Relaxed structures from a DFT study of these cases:
- a regular Si-Si bond with added 2 H near the interface of SiO2 on Si(001) (model 2)
- a regular Si-Si bond near the interface of SiO2 on Si(001) (model 2)

They can include metastable forms and reference structures, such as a clean host or a free molecule. Learned potentials proposed many of the starting structures, and made any amorphous part.

A periodic cell (H8O84Si167, charge +1, net moment 1 μB), relaxed in r2SCAN:
259
Lattice="12.1738 0 0 0 12.1738 0 0.0833 -0.0539 29.9199" pbc="T T T"
H 12.129 8.177 0.061
Si 9.074 6.95 0.208
Si 7.025 10.747 0.532
Si 4.115 5.246 0.667
O 7.855 7.93 0.667
Si 0.941 0.4 0.803
O 8.611 5.572 0.922
H 3.531 1.231 1.108
Si 10.069 3.006 1.093
O 3.86 6.794 1.065
Si 11.167 7.753 1.093
O 2.046 11.416 1.148
Si 4.916 1.761 1.214
Si 0.032 4.098 1.221
Si 10.911 11.639 1.247
Si 7.313 8.842 1.935
O 2.981 9.093 1.896
Si 6.146 0.051 2.208
Si 8.734 4.588 2.225
Si 1.135 2.327 2.291
Si 4.736 3.754 2.372
Si 3.537 7.643 2.42
Si 9.922 1.143 2.477
Si 12.053 6.064 2.467
Si 10.992 9.655 2.463
Si 2.511 10.559 2.459
Si 6.738 4.268 3.533
Si 5.587 7.997 3.509
Si 7.928 0.658 3.631
Si 9.029 9.187 3.618
Si 4.353 11.493 3.616
Si 2.955 2.997 3.679
Si 1.792 6.667 3.709
Si 10.269 5.453 3.82
Si 0.631 10.218 3.83
Si 11.647 1.804 3.869
Si 6.124 6.119 4.897
Si 3.673 1.157 4.979
Si 7.305 2.472 4.989
Si 9.631 7.346 5.041
Si 4.935 9.71 5.019
Si 8.486 10.991 5.016
Si 2.386 4.827 5.054
Si 0.042 12.101 5.13
Si 10.966 3.646 5.154
Si 1.215 8.422 5.169
Si 4.285 5.47 6.311
Si 1.885 0.556 6.42
Si 5.485 1.822 6.352
Si 9.108 3.025 6.428
Si 7.851 6.696 6.404
Si 11.491 7.88 6.431
Si 3.096 9.084 6.403
Si 6.702 10.356 6.409
Si 10.326 11.537 6.403
Si 0.608 4.259 6.487
Si 6.095 0.008 7.748
Si 4.875 3.649 7.719
Si 3.67 7.261 7.748
Si 9.733 1.187 7.771
Si 1.236 2.387 7.778
Si 8.495 4.865 7.765
Si 12.132 6.08 7.815
Si 7.269 8.521 7.769
Si 10.923 9.723 7.776
Si 2.47 10.908 7.771
Si 7.922 0.579 9.131
Si 11.573 1.769 9.139
Si 3.056 3.023 9.115
Si 6.683 4.239 9.127
Si 1.818 6.706 9.121
Si 5.455 7.907 9.135
Si 9.098 9.111 9.123
Si 0.601 10.328 9.109
Si 4.281 11.558 9.111
Si 10.313 5.45 9.158
Si 3.653 1.181 10.483
Si 7.288 2.392 10.485
Si 10.937 3.599 10.485
Si 2.432 4.863 10.452
Si 6.089 6.085 10.477
Si 9.718 7.308 10.488
Si 1.198 8.532 10.499
Si 4.847 9.746 10.488
Si 8.516 10.925 10.502
Si 12.182 12.116 10.526
Si 0.606 4.232 11.805
Si 4.259 5.468 11.811
Si 7.904 6.729 11.847
Si 6.669 10.365 11.842
Si 1.855 0.544 11.882
Si 5.469 1.766 11.851
Si 9.116 2.971 11.852
Si 11.526 7.929 11.86
Si 3.008 9.188 11.853
Si 10.349 11.475 11.892
Si 4.872 3.621 13.149
Si 8.463 4.854 13.14
Si 12.151 6.08 13.141
Si 3.635 7.33 13.104
Si 9.697 1.115 13.22
Si 1.252 2.416 13.151
Si 7.292 8.573 13.207
Si 6.018 12.12 13.27
Si 10.976 9.686 13.363
Si 2.418 10.926 13.369
Si 11.608 1.715 14.44
Si 10.365 5.243 14.421
Si 1.815 6.726 14.421
Si 3.084 3.004 14.516
Si 6.68 4.231 14.518
Si 5.433 7.952 14.474
Si 7.846 0.534 14.607
Si 9.046 9.243 14.678
Si 0.601 10.32 14.815
Si 4.266 11.488 14.766
H 10.017 6.284 15.646
Si 2.506 4.936 15.702
Si 10.981 3.475 15.802
Si 6.074 6.122 15.752
Si 7.38 2.452 15.866
Si 3.67 1.259 15.992
Si 1.364 8.388 16.02
Si 12.153 0.112 16.053
Si 4.94 9.576 16.123
Si 8.938 7.408 16.217
Si 8.473 11.026 16.178
O 7.541 6.62 16.435
Si 0.595 4.398 16.944
Si 4.115 5.996 17.085
Si 5.568 1.978 17.223
Si 9.325 2.571 17.213
Si 10.103 0.262 17.276
Si 3.364 8.278 17.346
Si 1.803 0.869 17.374
O 12.006 5.767 17.476
Si 6.788 9.957 17.566
Si 0.185 7.331 17.736
O 5.303 3.309 18.122
O 10.958 8.079 18.091
O 6.103 0.841 18.245
H 2.177 11.893 18.235
Si 1.453 2.951 18.543
O 9.149 3.351 18.666
Si 4.252 4.367 18.75
H 1.031 7.337 18.932
O 3.159 8.604 18.955
Si 6.053 11.613 19.035
O 2.876 3.566 19.074
O 9.876 10.157 19.21
Si 7.242 8.37 19.396
Si 10.214 8.608 19.427
Si 10.484 11.641 19.435
O 6.265 7.06 19.47
O 8.792 7.843 19.529
O 4.549 11.432 19.613
O 0.456 2.885 19.814
O 12.063 11.663 19.85
O 4.852 4.923 20.14
Si 8.914 3.185 20.27
O 7.095 11.668 20.277
O 7.897 1.958 20.515
Si 3.075 8.381 20.571
H 6.929 9.178 20.595
O 9.662 0.059 20.699
Si 5.42 6.337 20.676
O 11.198 8.526 20.682
O 2.332 0.024 20.789
O 10.317 2.857 20.995
O 8.265 4.481 20.991
Si 3.699 11.335 20.986
Si 8.128 0.454 21.062
O 4.177 7.299 21.056
O 1.606 7.93 21.058
Si 11.899 2.71 21.239
Si 0.761 12.071 21.174
O 3.371 9.789 21.282
O 11.823 6.313 21.746
Si 0.113 7.856 21.67
O 0.165 1.261 21.796
O 6.362 5.984 21.943
O 4.594 11.866 22.209
O 0.154 3.804 22.327
Si 7.37 4.765 22.329
O 0.671 10.91 22.263
H 7.929 0.339 22.507
O 6.596 3.4 22.76
Si 12.056 5.262 22.945
O 12.183 8.595 23.112
Si 12.21 10.165 23.534
O 8.268 5.203 23.604
O 1.187 5.773 23.724
Si 4.603 0.049 23.784
O 10.72 10.755 23.77
O 4.954 1.616 23.854
O 10.831 5.321 23.979
Si 6.143 2.656 24.134
O 3.137 11.886 24.384
Si 9.466 4.787 24.62
O 5.717 11.407 24.605
O 9.607 3.174 24.732
O 7.376 1.855 24.829
O 0.981 10.413 24.83
O 8.218 10.669 24.763
O 6.346 8.896 24.947
O 3.263 5.179 25.029
O 5.601 6.387 24.951
Si 9.745 11.1 25.02
O 5.571 3.784 25.125
O 9.708 0.54 25.237
Si 1.681 5.387 25.2
Si 6.739 10.411 25.34
Si 8.879 1.919 25.445
Si 4.774 5.118 25.516
Si 2.388 10.941 25.458
O 0.988 3.967 25.613
Si 6.072 7.621 25.882
O 3.333 9.692 25.862
O 9.247 5.455 26.081
O 1.31 6.611 26.199
O 10.326 10.164 26.202
O 2.918 2.427 26.586
O 7.413 7.246 26.7
O 0.454 1.549 26.816
Si 1.384 2.9 26.776
O 2.13 11.727 26.843
O 8.8 2.24 27.024
O 4.9 7.935 26.951
O 6.678 10.56 26.971
O 4.757 5.195 27.133
H 3.634 2.672 27.182
Si 8.307 6.029 27.27
Si 3.748 9.006 27.28
O 12.034 8.495 27.491
Si 1.113 7.429 27.587
Si 11.134 9.862 27.561
Si 0.906 0.216 27.656
O 7.331 4.825 27.768
O 12 11.204 27.848
O 2.446 8.299 27.923
O 5.447 2.938 28.081
O 1.14 3.689 28.15
Si 5.795 4.529 28.162
O 5.516 0.314 28.259
O 4.412 10.086 28.304
Si 5.834 10.886 28.346
O 9.28 0.148 28.489
Si 8.89 1.721 28.535
O 9.172 6.603 28.52
O 0.94 6.281 28.736
O 10.001 9.777 28.745
Si 5.877 1.691 29.038
O 1.293 0.718 29.152
O 7.471 1.833 29.296
Si 1.323 4.787 29.298
O 9.899 2.636 29.404
O 5.511 5.132 29.627
Si 9.393 11.085 29.57
O 2.896 4.712 29.746

A periodic cell (H8O84Si167, charge +1, net moment 1 μB), relaxed in r2SCAN:
259
Lattice="12.1738 0 0 0 12.1738 0 0.0833 -0.0539 29.9199" pbc="T T T"
H 12.144 8.182 0.064
Si 9.085 6.942 0.211
Si 7.022 10.733 0.548
Si 4.127 5.248 0.679
O 7.871 7.923 0.678
Si 0.962 0.384 0.782
O 8.63 5.565 0.931
H 3.543 1.224 1.145
Si 10.076 2.997 1.087
O 3.9 6.8 1.074
Si 11.184 7.747 1.095
O 2.07 11.409 1.147
Si 4.929 1.754 1.23
Si 0.038 4.086 1.225
Si 10.927 11.626 1.235
O 3.014 9.096 1.903
Si 7.334 8.835 1.951
Si 6.166 0.048 2.222
Si 8.756 4.582 2.235
Si 1.158 2.317 2.28
Si 4.759 3.755 2.378
Si 3.567 7.646 2.43
Si 9.951 1.133 2.473
Si 12.077 6.06 2.468
Si 11.017 9.65 2.465
Si 2.536 10.561 2.464
Si 6.762 4.27 3.541
Si 5.612 7.997 3.523
Si 7.96 0.653 3.633
Si 9.057 9.186 3.626
Si 4.375 11.496 3.627
Si 2.975 2.998 3.68
Si 1.818 6.67 3.714
Si 10.296 5.452 3.826
Si 0.657 10.218 3.834
Si 11.677 1.799 3.867
Si 6.158 6.124 4.907
Si 3.703 1.165 4.986
Si 7.343 2.471 4.988
Si 9.667 7.347 5.05
Si 4.965 9.715 5.028
Si 8.519 10.992 5.024
Si 2.417 4.831 5.058
Si 0.076 12.102 5.137
Si 11.002 3.645 5.156
Si 1.249 8.429 5.178
Si 4.319 5.479 6.315
Si 1.921 0.563 6.43
Si 5.525 1.825 6.35
Si 9.142 3.03 6.43
Si 7.887 6.705 6.415
Si 11.528 7.887 6.442
Si 3.131 9.098 6.416
Si 6.733 10.361 6.415
Si 10.361 11.54 6.412
Si 0.642 4.265 6.494
Si 4.93 3.657 7.711
Si 6.128 0.012 7.752
Si 9.763 1.192 7.773
Si 1.274 2.396 7.786
Si 8.536 4.874 7.77
Si 12.174 6.089 7.826
Si 3.713 7.275 7.756
Si 7.313 8.535 7.781
Si 10.966 9.73 7.792
Si 2.519 10.926 7.794
Si 7.949 0.586 9.131
Si 11.6 1.78 9.138
Si 3.119 3.03 9.097
Si 6.727 4.254 9.136
Si 1.867 6.717 9.129
Si 5.501 7.92 9.147
Si 9.139 9.13 9.143
Si 0.649 10.342 9.124
Si 4.333 11.576 9.146
Si 10.35 5.465 9.165
Si 2.515 4.864 10.43
Si 3.706 1.221 10.507
Si 7.323 2.397 10.482
Si 10.971 3.61 10.483
Si 6.146 6.107 10.493
Si 9.759 7.324 10.502
Si 1.255 8.545 10.513
Si 4.915 9.756 10.517
Si 8.558 10.952 10.521
Si 0.039 12.134 10.532
Si 0.682 4.237 11.743
Si 9.14 2.988 11.847
Si 4.319 5.487 11.824
Si 1.883 0.586 11.874
Si 5.517 1.826 11.892
Si 7.953 6.75 11.88
Si 11.573 7.953 11.862
Si 3.072 9.194 11.875
Si 6.737 10.372 11.887
Si 10.384 11.51 11.919
Si 1.297 2.461 13.149
Si 8.52 4.859 13.14
Si 0.057 6.064 13.052
Si 3.723 7.34 13.142
Si 9.756 1.171 13.249
Si 4.958 3.698 13.224
Si 6.057 -0.02 13.274
Si 7.383 8.593 13.28
Si 2.451 10.967 13.336
Si 10.992 9.704 13.376
Si 10.491 5.18 14.268
Si 1.847 6.716 14.376
Si 11.666 1.808 14.487
Si 3.121 3.057 14.524
Si 5.521 7.976 14.537
Si 7.886 0.574 14.604
Si 6.781 4.336 14.62
Si 4.267 11.549 14.74
Si 9.133 9.223 14.807
Si 0.622 10.381 14.763
Si 2.544 4.98 15.729
Si 11.049 3.594 15.849
Si 7.422 2.471 15.892
Si 6.269 6.255 15.927
H 10.046 6.266 15.941
Si 1.266 8.395 15.907
Si 12.18 0.141 16.037
Si 3.684 1.306 15.991
Si 4.837 9.627 16.083
Si 8.469 11.064 16.183
Si 9.182 7.408 16.369
O 7.692 6.831 16.719
Si 0.654 4.51 17.052
Si 4.172 6.054 17.086
Si 10.112 0.323 17.236
Si 5.579 2.027 17.23
Si 9.373 2.633 17.216
Si 3.259 8.267 17.305
Si 1.816 0.895 17.374
Si 6.659 10.068 17.513
Si 12.059 7.495 17.562
O 0.089 5.909 17.785
O 10.288 7.74 17.832
O 5.35 3.431 18.022
H 2.222 11.942 18.251
O 5.98 0.966 18.388
Si 1.479 2.959 18.572
O 9.176 3.369 18.691
Si 4.264 4.401 18.728
H 0.307 8.243 18.746
O 3.037 8.556 18.914
O 10.289 10.077 18.899
O 2.936 3.528 19.047
Si 5.986 11.67 19.04
Si 10.009 8.576 19.331
Si 10.595 11.623 19.317
Si 6.912 8.531 19.377
O 6.144 7.089 19.456
O 4.512 11.363 19.642
O 8.497 8.226 19.662
O 12.15 11.776 19.773
O 0.549 2.881 19.895
O 4.849 4.891 20.148
O 7.077 11.639 20.244
Si 8.953 3.152 20.289
O 8.012 1.864 20.516
O 10.984 8.205 20.521
Si 2.947 8.316 20.523
H 6.383 9.276 20.538
O 9.673 11.981 20.603
Si 5.35 6.328 20.678
O 2.36 0.024 20.884
O 1.445 7.853 20.902
Si 8.191 0.34 21.017
O 10.367 2.844 20.999
O 8.251 4.423 21.005
O 4.051 7.237 21.036
Si 3.676 11.25 21.018
Si 0.772 12.07 21.168
Si 11.94 2.686 21.29
O 3.23 9.719 21.251
Si 12.145 7.729 21.556
O 11.781 6.175 21.728
O 0.158 1.222 21.845
O 6.336 5.979 21.918
O 0.568 10.834 22.153
O 4.628 11.681 22.239
Si 7.331 4.745 22.319
O 0.172 3.732 22.431
H 8.034 0.208 22.465
O 6.547 3.383 22.744
Si 12.034 5.206 22.988
O 12.018 8.544 22.953
Si 12.137 10.095 23.441
O 8.227 5.184 23.597
O 1.144 5.788 23.749
O 10.676 10.722 23.748
Si 4.59 -0.029 23.787
O 4.936 1.544 23.785
O 10.795 5.29 23.999
Si 6.095 2.611 24.104
O 3.103 11.821 24.344
Si 9.419 4.766 24.621
O 9.554 3.152 24.727
O 0.965 10.293 24.705
O 5.684 11.382 24.681
O 7.333 1.826 24.811
O 8.191 10.63 24.766
O 3.241 5.195 25.024
O 5.61 6.337 24.964
O 6.316 8.863 24.964
Si 9.717 11.073 25.009
O 5.491 3.722 25.096
O 9.669 0.515 25.217
Si 1.661 5.395 25.217
Si 8.834 1.891 25.436
Si 6.723 10.372 25.371
Si 2.331 10.865 25.394
Si 4.749 5.08 25.512
O 0.975 3.973 25.633
O 3.283 9.639 25.848
Si 6.045 7.584 25.897
O 9.205 5.443 26.077
O 1.296 6.621 26.212
O 10.315 10.147 26.19
O 2.901 2.39 26.555
O 7.38 7.231 26.734
O 0.428 1.55 26.826
Si 1.379 2.887 26.779
O 2.031 11.673 26.755
O 4.853 7.893 26.945
O 8.765 2.208 27.016
O 6.692 10.512 27.001
H 3.626 2.624 27.146
O 4.735 5.146 27.127
Si 8.283 6.01 27.283
Si 3.718 8.983 27.276
O 12.011 8.492 27.5
Si 0.874 0.195 27.633
Si 1.09 7.426 27.605
Si 11.103 9.853 27.563
O 7.314 4.795 27.765
O 11.951 11.204 27.857
O 2.419 8.297 27.95
O 5.432 2.905 28.085
O 1.182 3.671 28.163
Si 5.779 4.495 28.161
O 5.52 0.285 28.267
O 4.398 10.071 28.28
Si 5.828 10.855 28.36
O 9.269 0.138 28.496
Si 8.877 1.71 28.536
O 9.162 6.58 28.524
O 0.917 6.264 28.739
O 9.968 9.763 28.741
Si 5.87 1.666 29.047
O 1.323 0.672 29.122
O 7.463 1.825 29.304
Si 1.326 4.779 29.309
O 9.89 2.632 29.396
O 5.508 5.116 29.619
Si 9.382 11.074 29.578
O 2.894 4.732 29.771

A periodic cell (H8O84Si167, charge +2), relaxed in r2SCAN:
259
Lattice="12.1738 0 0 0 12.1738 0 0.0833 -0.0539 29.9199" pbc="T T T"
H 12.149 8.194 0.07
Si 9.082 6.95 0.21
Si 7.012 10.738 0.547
Si 4.131 5.262 0.684
O 7.871 7.931 0.688
Si 0.961 0.386 0.775
O 8.629 5.574 0.934
Si 10.071 3.002 1.082
O 3.923 6.816 1.086
Si 11.183 7.756 1.093
H 3.538 1.233 1.164
Si 4.926 1.762 1.234
Si 0.033 4.091 1.222
O 2.07 11.418 1.155
Si 10.923 11.633 1.235
O 3.017 9.108 1.915
Si 7.332 8.846 1.954
Si 6.165 0.057 2.224
Si 8.755 4.59 2.235
Si 1.157 2.324 2.274
Si 4.758 3.765 2.381
Si 3.573 7.659 2.437
Si 9.948 1.141 2.474
Si 12.076 6.068 2.465
Si 11.017 9.659 2.467
Si 2.536 10.572 2.471
Si 6.76 4.283 3.543
Si 5.616 8.014 3.536
Si 7.957 0.666 3.637
Si 9.057 9.2 3.628
Si 4.376 11.509 3.634
Si 2.972 3.008 3.679
Si 1.818 6.68 3.711
Si 10.296 5.463 3.824
Si 0.656 10.229 3.838
Si 11.676 1.81 3.864
Si 6.158 6.136 4.912
Si 3.702 1.179 4.989
Si 7.338 2.487 4.993
Si 9.669 7.36 5.048
Si 4.969 9.733 5.04
Si 8.521 11.006 5.027
Si 2.418 4.843 5.058
Si 0.076 12.116 5.138
Si 11.004 3.657 5.152
Si 1.252 8.439 5.178
Si 4.318 5.494 6.319
Si 1.92 0.576 6.433
Si 5.518 1.846 6.36
Si 9.143 3.045 6.427
Si 7.889 6.721 6.415
Si 11.529 7.9 6.441
Si 3.132 9.11 6.421
Si 6.739 10.384 6.426
Si 10.362 11.555 6.415
Si 0.642 4.28 6.491
Si 4.92 3.679 7.727
Si 6.133 0.04 7.764
Si 9.767 1.212 7.774
Si 1.276 2.414 7.785
Si 8.539 4.889 7.768
Si 12.176 6.103 7.824
Si 3.715 7.287 7.762
Si 7.315 8.551 7.782
Si 10.97 9.745 7.791
Si 2.518 10.938 7.794
Si 7.96 0.619 9.145
Si 11.606 1.796 9.134
Si 3.102 3.056 9.117
Si 6.732 4.274 9.136
Si 1.863 6.734 9.133
Si 5.505 7.937 9.149
Si 9.142 9.149 9.142
Si 0.65 10.355 9.128
Si 4.331 11.595 9.143
Si 10.353 5.481 9.163
Si 0.049 -0.019 10.527
Si 3.708 1.239 10.505
Si 7.332 2.436 10.503
Si 10.977 3.627 10.48
Si 2.495 4.896 10.461
Si 6.15 6.12 10.494
Si 9.762 7.339 10.498
Si 1.26 8.559 10.521
Si 4.912 9.775 10.512
Si 8.562 10.973 10.519
Si 0.656 4.247 11.783
Si 4.326 5.498 11.828
Si 1.891 0.601 11.873
Si 5.519 1.837 11.889
Si 9.169 3.009 11.867
Si 7.962 6.769 11.879
Si 11.567 7.97 11.865
Si 3.079 9.21 11.879
Si 6.733 10.398 11.876
Si 10.393 11.537 11.906
Si 0.045 6.104 13.107
Si 3.744 7.354 13.136
Si 1.305 2.467 13.164
Si 4.954 3.7 13.219
Si 8.517 4.89 13.172
Si 6.056 -0.006 13.274
Si 9.761 1.18 13.256
Si 7.373 8.614 13.26
Si 2.464 10.987 13.335
Si 11.015 9.741 13.36
Si 10.472 5.208 14.389
Si 1.884 6.72 14.381
Si 11.67 1.816 14.491
Si 3.132 3.058 14.534
Si 5.536 7.986 14.544
Si 7.885 0.584 14.6
Si 6.773 4.316 14.623
Si 4.274 11.56 14.747
Si 9.126 9.307 14.754
Si 0.637 10.41 14.759
H 10.125 6.391 15.581
Si 2.579 4.985 15.735
Si 7.426 2.464 15.904
Si 11.068 3.577 15.919
Si 6.297 6.243 15.902
Si 1.324 8.423 15.881
Si 3.688 1.31 16.006
Si 12.18 0.157 16.055
Si 4.852 9.638 16.088
Si 8.456 11.085 16.194
Si 9.202 7.494 16.266
O 7.802 6.767 16.626
Si 0.703 4.512 17.071
Si 4.21 6.056 17.099
Si 5.585 2.021 17.248
Si 9.362 2.611 17.249
Si 10.112 0.305 17.253
Si 3.293 8.269 17.313
Si 1.821 0.895 17.392
Si 12.117 7.504 17.495
Si 6.663 10.068 17.525
O 10.305 7.681 17.672
O 0.143 5.928 17.773
O 5.386 3.435 18.028
H 2.22 11.928 18.253
O 5.969 0.953 18.403
Si 1.501 2.954 18.6
O 9.159 3.36 18.707
Si 4.292 4.393 18.739
H 0.253 8.292 18.687
O 10.284 10.001 18.846
O 3.043 8.547 18.914
O 2.972 3.506 19.04
Si 5.973 11.659 19.063
Si 10.024 8.486 19.242
Si 10.582 11.545 19.309
Si 6.939 8.493 19.361
O 6.105 7.093 19.451
O 8.517 8.084 19.515
O 4.497 11.327 19.637
O 12.134 11.708 19.76
O 0.576 2.9 19.921
O 4.856 4.883 20.163
Si 8.953 3.135 20.311
O 7.044 11.631 20.277
O 10.976 8.083 20.432
O 8.044 1.825 20.527
Si 2.935 8.3 20.526
H 6.535 9.248 20.564
O 9.648 11.885 20.586
Si 5.341 6.325 20.693
O 2.34 -0.001 20.858
O 1.426 7.832 20.864
Si 8.194 0.299 21.035
O 10.381 2.847 20.992
O 8.237 4.398 21.02
O 4.034 7.222 21.046
Si 3.658 11.232 21.019
Si 0.755 12.032 21.155
Si 11.947 2.673 21.304
O 3.212 9.7 21.257
Si 12.128 7.674 21.519
O 11.797 6.118 21.715
O 0.136 1.188 21.812
O 6.343 5.985 21.918
O 0.559 10.807 22.147
O 4.607 11.682 22.23
Si 7.318 4.735 22.334
H 8.061 0.173 22.484
O 0.174 3.691 22.469
O 6.519 3.381 22.749
O 11.963 8.519 22.891
Si 12.034 5.177 23.001
Si 12.114 10.057 23.424
O 8.213 5.173 23.608
O 10.663 10.697 23.744
Si 4.569 -0.04 23.786
O 4.915 1.533 23.791
O 1.136 5.779 23.757
O 10.781 5.281 23.991
Si 6.075 2.601 24.111
O 3.081 11.793 24.328
Si 9.412 4.755 24.629
O 9.546 3.142 24.728
O 0.957 10.23 24.68
O 5.668 11.369 24.67
O 7.323 1.817 24.802
O 8.178 10.622 24.763
O 3.23 5.185 25.036
O 5.597 6.329 24.964
O 6.305 8.855 24.964
Si 9.705 11.061 25.007
O 5.477 3.712 25.107
O 9.66 0.505 25.207
Si 1.651 5.392 25.229
Si 8.823 1.879 25.433
Si 6.709 10.364 25.368
Si 2.308 10.835 25.378
Si 4.74 5.074 25.52
O 0.959 3.973 25.646
O 3.271 9.625 25.848
Si 6.035 7.576 25.898
O 9.205 5.436 26.083
O 1.286 6.624 26.213
O 10.304 10.142 26.192
O 2.887 2.368 26.542
O 7.373 7.222 26.73
O 1.989 11.656 26.726
O 0.411 1.553 26.836
Si 1.372 2.881 26.784
O 8.75 2.196 27.013
O 4.847 7.888 26.95
O 6.678 10.516 26.998
H 3.618 2.61 27.122
O 4.733 5.148 27.134
Si 8.279 6.007 27.285
Si 3.709 8.976 27.278
O 12.001 8.492 27.505
Si 0.856 0.189 27.628
Si 1.08 7.427 27.608
Si 11.089 9.85 27.567
O 7.313 4.79 27.771
O 11.929 11.206 27.867
O 2.411 8.293 27.957
O 5.426 2.906 28.089
O 1.209 3.665 28.172
Si 5.777 4.495 28.166
O 5.507 0.286 28.273
O 4.386 10.07 28.278
Si 5.814 10.856 28.356
O 9.263 0.137 28.5
Si 8.868 1.707 28.535
O 9.155 6.587 28.525
O 0.902 6.262 28.738
O 9.954 9.759 28.747
Si 5.863 1.666 29.049
O 1.326 0.658 29.114
O 7.455 1.821 29.308
Si 1.326 4.783 29.31
O 9.88 2.634 29.394
O 5.508 5.117 29.624
Si 9.373 11.074 29.58
O 2.889 4.757 29.791
